Relaxed crystal structures

ScHf4C5 (I4/m), relaxed in r2SCAN:
{"group": "I4/m", "cell": {"a": 7.345, "c": 4.64}, "sites": [["Sc", "2a", 0, 0, 0], ["Hf", "8h", 0.2012, 0.3994, 0], ["C", "2b", 0, 0, 0.5], ["C", "8h", 0.3038, 0.1021, 0]]}

Hf2B2C (R-3m), relaxed in r2SCAN:
{"group": "R-3m", "cell": {"a": 3.2, "c": 18.526}, "sites": [["C", "3a", 0, 0, 0], ["Hf", "6c", 0, 0, 0.404], ["B", "6c", 0, 0, 0.1693]]}

Hf3B2C2 (R-3m), relaxed in r2SCAN:
{"group": "R-3m", "cell": {"a": 3.229, "c": 26.531}, "sites": [["Hf", "3a", 0, 0, 0], ["Hf", "6c", 0, 0, 0.4328], ["C", "6c", 0, 0, 0.2823], ["B", "6c", 0, 0, 0.1644]]}

Hf3BeB5 (P-62m), relaxed in PBEsol:
{"group": "P-62m", "cell": {"a": 5.544, "c": 3.423}, "sites": [["Be", "1a", 0, 0, 0], ["B", "2c", "1/3", "2/3", 0], ["B", "3f", 0.3464, 0, 0], ["Hf", "3g", 0.6636, 0, 0.5]]}

Hf2B2C (P63/mmc), relaxed in r2SCAN:
{"group": "P6_3/mmc", "cell": {"a": 3.197, "c": 12.371}, "sites": [["C", "2a", 0, 0, 0], ["Hf", "4f", "1/3", "2/3", 0.1055], ["B", "2b", 0, 0, 0.25], ["B", "2d", "1/3", "2/3", 0.75]]}

Hf2B2N (R-3m), relaxed in PBEsol:
{"group": "R-3m", "cell": {"a": 3.13, "c": 18.478}, "sites": [["N", "3a", 0, 0, 0], ["Hf", "6c", 0, 0, 0.4072], ["B", "6c", 0, 0, 0.1695]]}

Hf3Be2C4 (R-3m), relaxed in r2SCAN:
{"group": "R-3m", "cell": {"a": 3.236, "c": 31.821}, "sites": [["Hf", "3a", 0, 0, 0], ["Hf", "6c", 0, 0, 0.4181], ["C", "6c", 0, 0, 0.2908], ["C", "6c", 0, 0, 0.1283], ["Be", "6c", 0, 0, 0.1866]]}

LiHf3AlC4 (R3m), relaxed in r2SCAN:
{"group": "R3m", "cell": {"a": 3.322, "c": 32.723}, "sites": [["Hf", "3a", 0, 0, 0], ["Hf", "3a", 0, 0, 0.415], ["Hf", "3a", 0, 0, 0.5856], ["C", "3a", 0, 0, 0.2901], ["C", "3a", 0, 0, 0.7052], ["C", "3a", 0, 0, 0.1199], ["C", "3a", 0, 0, 0.8735], ["Al", "3a", 0, 0, 0.1827], ["Li", "3a", 0, 0, 0.8055]]}

Hf3Be2C4 (R-3m), relaxed in r2SCAN:
{"group": "R-3m", "cell": {"a": 3.239, "c": 63.473}, "sites": [["C", "3a", 0, 0, 0], ["C", "3b", 0, 0, 0.5], ["Hf", "6c", 0, 0, 0.3545], ["Hf", "6c", 0, 0, 0.0636], ["Hf", "6c", 0, 0, 0.2272], ["C", "6c", 0, 0, 0.2908], ["C", "6c", 0, 0, 0.4184], ["C", "6c", 0, 0, 0.128], ["Be", "6c", 0, 0, 0.4707], ["Be", "6c", 0, 0, 0.1568]]}

Hf3Be2C4 (Pnnm), relaxed in r2SCAN:
{"group": "Pnnm", "cell": {"a": 5.418, "b": 11.568, "c": 3.211}, "sites": [["Hf", "2a", 0, 0, 0], ["Hf", "4g", 0.346, 0.2094, 0], ["Be", "4g", 0.6225, 0.0771, 0.5], ["C", "4g", 0.2651, 0.0743, 0.5], ["C", "4g", 0.7348, 0.1601, 0]]}
